Relaxed crystal structures

NaLi2LuF6 (R3), relaxed in r2SCAN:
{"group": "R3", "cell": {"a": 5.368, "c": 14.188}, "sites": [["Lu", "3a", 0, 0, 0], ["Na", "3a", 0, 0, 0.2827], ["Li", "3a", 0, 0, 0.4998], ["Li", "3a", 0, 0, 0.7912], ["F", "9b", 0.0177, 0.3605, 0.0667], ["F", "9b", 0.6432, 0.9395, 0.5624]]}

NH4Lu2Be2F11 (R3), relaxed in r2SCAN:
{"group": "R3", "cell": {"a": 5.77, "c": 22.636}, "sites": [["Lu", "3a", 0, 0, 0.2275], ["Lu", "3a", 0, 0, 0.7821], ["Be", "3a", 0, 0, 0.396], ["Be", "3a", 0, 0, 0.6146], ["N", "3a", 0, 0, 0.0036], ["H", "3a", 0, 0, 0.0486], ["H", "9b", 0.1739, 0.1594, 0.9881], ["F", "3a", 0, 0, 0.3269], ["F", "3a", 0, 0, 0.683], ["F", "9b", 0.4225, 0.3534, 0.927], ["F", "9b", 0.3577, 0.4255, 0.0841], ["F", "9b", 0.0929, 0.3335, 0.8388]]}

NH4NaLi2Lu3Be2F17 (R3), relaxed in r2SCAN:
{"group": "R3", "cell": {"a": 5.562, "c": 35.059}, "sites": [["Lu", "3a", 0, 0, 0.2667], ["Lu", "3a", 0, 0, 0.7509], ["Lu", "3a", 0, 0, 0.8521], ["Be", "3a", 0, 0, 0.3811], ["Be", "3a", 0, 0, 0.6415], ["Na", "3a", 0, 0, 0.5567], ["Li", "3a", 0, 0, 0.4787], ["Li", "3a", 0, 0, 0.15], ["N", "3a", 0, 0, 0.0094], ["H", "3a", 0, 0, 0.0384], ["H", "9b", 0.1642, 0.1803, 0.9994], ["F", "3a", 0, 0, 0.3369], ["F", "3a", 0, 0, 0.6848], ["F", "9b", 0.4174, 0.3488, 0.9583], ["F", "9b", 0.3279, 0.402, 0.0632], ["F", "9b", 0.0601, 0.3152, 0.9005], ["F", "9b", 0.3917, 0.3638, 0.8445], ["F", "9b", 0.0252, 0.2924, 0.792]]}

NH4NaLi2Lu2Be2ScF17 (R3), relaxed in r2SCAN:
{"group": "R3", "cell": {"a": 5.325, "c": 38.791}, "sites": [["Lu", "3a", 0, 0, 0.2667], ["Lu", "3a", 0, 0, 0.7525], ["Sc", "3a", 0, 0, 0.8617], ["Be", "3a", 0, 0, 0.3707], ["Be", "3a", 0, 0, 0.632], ["Na", "3a", 0, 0, 0.5449], ["Li", "3a", 0, 0, 0.4693], ["Li", "3a", 0, 0, 0.1381], ["N", "3a", 0, 0, 0.0061], ["H", "3a", 0, 0, 0.9799], ["H", "9b", 0.2059, 0.1383, 0.0149], ["F", "3a", 0, 0, 0.33], ["F", "3a", 0, 0, 0.6696], ["F", "9b", 0.3842, 0.3085, 0.9498], ["F", "9b", 0.3864, 0.4244, 0.0519], ["F", "9b", 0.0636, 0.3327, 0.8962], ["F", "9b", 0.3425, 0.3089, 0.8382], ["F", "9b", 0.0102, 0.3411, 0.781]]}

NH4NaLi2Lu3Be2F17 (R3), relaxed in PBE0:
{"group": "R3", "cell": {"a": 5.737, "c": 36.707}, "sites": [["Lu", "3a", 0, 0, 0.2667], ["Lu", "3a", 0, 0, 0.7411], ["Lu", "3a", 0, 0, 0.8593], ["Be", "3a", 0, 0, 0.3703], ["Be", "3a", 0, 0, 0.6345], ["Na", "3a", 0, 0, 0.5502], ["Li", "3a", 0, 0, 0.4753], ["Li", "3a", 0, 0, 0.1178], ["N", "3a", 0, 0, 0.0056], ["H", "3a", 0, 0, 0.978], ["H", "9b", 0.16, 0.174, 0.0155], ["F", "3a", 0, 0, 0.3277], ["F", "3a", 0, 0, 0.6758], ["F", "9b", 0.4263, 0.3539, 0.9518], ["F", "9b", 0.3492, 0.419, 0.0498], ["F", "9b", 0.0745, 0.3331, 0.8981], ["F", "9b", 0.3677, 0.2862, 0.8374], ["F", "9b", 0.0562, 0.3265, 0.7733]]}

NH4Lu2Be2F11 (P63), relaxed in r2SCAN:
{"group": "P6_3", "cell": {"a": 5.724, "c": 16.138}, "sites": [["Lu", "2b", "1/3", "2/3", 0.854], ["Lu", "2b", "1/3", "2/3", 0.661], ["Be", "2b", "1/3", "2/3", 0.0915], ["Be", "2b", "1/3", "2/3", 0.4245], ["N", "2a", 0, 0, 0.008], ["H", "2a", 0, 0, 0.0711], ["H", "6c", 0.1763, 0.1576, 0.9857], ["F", "2b", "1/3", "2/3", 0.9944], ["F", "2b", "1/3", "2/3", 0.5206], ["F", "6c", 0.414, 0.3439, 0.8959], ["F", "6c", 0.4166, 0.348, 0.6208], ["F", "6c", 0.1024, 0.387, 0.7583]]}

NH4Li3CaLu3BeF17 (R3), relaxed in r2SCAN:
{"group": "R3", "cell": {"a": 5.628, "c": 35.224}, "sites": [["Lu", "3a", 0, 0, 0.2669], ["Lu", "3a", 0, 0, 0.75], ["Lu", "3a", 0, 0, 0.8476], ["Be", "3a", 0, 0, 0.381], ["Li", "3a", 0, 0, 0.6417], ["Ca", "3a", 0, 0, 0.56], ["Li", "3a", 0, 0, 0.476], ["Li", "3a", 0, 0, 0.1474], ["N", "3a", 0, 0, 0.0066], ["H", "3a", 0, 0, 0.9776], ["H", "9b", 0.1716, 0.17, 0.0166], ["F", "3a", 0, 0, 0.3369], ["F", "3a", 0, 0, 0.6901], ["F", "9b", 0.395, 0.341, 0.9495], ["F", "9b", 0.3249, 0.4047, 0.064], ["F", "9b", 0.0673, 0.3243, 0.8943], ["F", "9b", 0.4023, 0.3527, 0.843], ["F", "9b", 0.0387, 0.2927, 0.7926]]}

NH4NaLi2Lu3Be2F17 (R3), relaxed in r2SCAN:
{"group": "R3", "cell": {"a": 5.503, "c": 37.456}, "sites": [["Lu", "3a", 0, 0, 0], ["Lu", "3a", 0, 0, 0.1054], ["Lu", "3a", 0, 0, 0.9127], ["Be", "3a", 0, 0, 0.8091], ["Be", "3a", 0, 0, 0.2126], ["Na", "3a", 0, 0, 0.7129], ["Li", "3a", 0, 0, 0.3812], ["Li", "3a", 0, 0, 0.3091], ["N", "3a", 0, 0, 0.5102], ["H", "3a", 0, 0, 0.5373], ["H", "9b", -0.0086, 0.8217, 0.5007], ["F", "3a", 0, 0, 0.8504], ["F", "3a", 0, 0, 0.1715], ["F", "9b", 0.3549, 0.3877, 0.0122], ["F", "9b", 0.2746, -0.0351, 0.0697], ["F", "9b", 0.2487, -0.0391, 0.9545], ["F", "9b", 0.4038, 0.3346, 0.1282], ["F", "9b", 0.3433, 0.4063, 0.8938]]}

NH4NaLi2Lu3Be2F17 (R3), relaxed in r2SCAN:
{"group": "R3", "cell": {"a": 5.37, "c": 39.184}, "sites": [["Lu", "3a", 0, 0, 0], ["Lu", "3a", 0, 0, 0.1158], ["Lu", "3a", 0, 0, 0.5975], ["Be", "3a", 0, 0, 0.4953], ["Be", "3a", 0, 0, 0.2331], ["Na", "3a", 0, 0, 0.7221], ["Li", "3a", 0, 0, 0.3982], ["Li", "3a", 0, 0, 0.3281], ["N", "3a", 0, 0, 0.8599], ["H", "3a", 0, 0, 0.8859], ["H", "9b", 0.797, -0.062, 0.8513], ["F", "3a", 0, 0, 0.5356], ["F", "3a", 0, 0, 0.1955], ["F", "9b", 0.3208, 0.3691, 0.0242], ["F", "9b", 0.3094, 0.9808, 0.0852], ["F", "9b", 0.3479, 0.0331, 0.9675], ["F", "9b", 0.2903, 0.3767, 0.1478], ["F", "9b", 0.3117, 0.3837, 0.9142]]}

NH4NaLi2Lu3Be2F17 (P31c), relaxed in r2SCAN:
{"group": "P31c", "cell": {"a": 5.511, "c": 24.684}, "sites": [["Lu", "2b", "1/3", "2/3", 0], ["Lu", "2b", "1/3", "2/3", 0.1766], ["Lu", "2a", 0, 0, 0.8916], ["Be", "2b", "1/3", "2/3", 0.3398], ["Be", "2a", 0, 0, 0.2347], ["Na", "2a", 0, 0, 0.0847], ["Li", "2b", "1/3", "2/3", 0.5969], ["Li", "2b", "1/3", "2/3", 0.4883], ["N", "2b", "1/3", "2/3", 0.7861], ["H", "2b", "1/3", "2/3", 0.8272], ["H", "6c", 0.6574, 0.1549, 0.2716], ["F", "2b", "1/3", "2/3", 0.2781], ["F", "2a", 0, 0, 0.2978], ["F", "6c", 0.6607, 0.0406, 0.0322], ["F", "6c", 0.6203, 0.6324, 0.1257], ["F", "6c", 0.6696, 0.7091, 0.9456], ["F", "6c", 0.7344, -0.0039, 0.2136], ["F", "6c", 0.665, 0.0689, 0.8626]]}
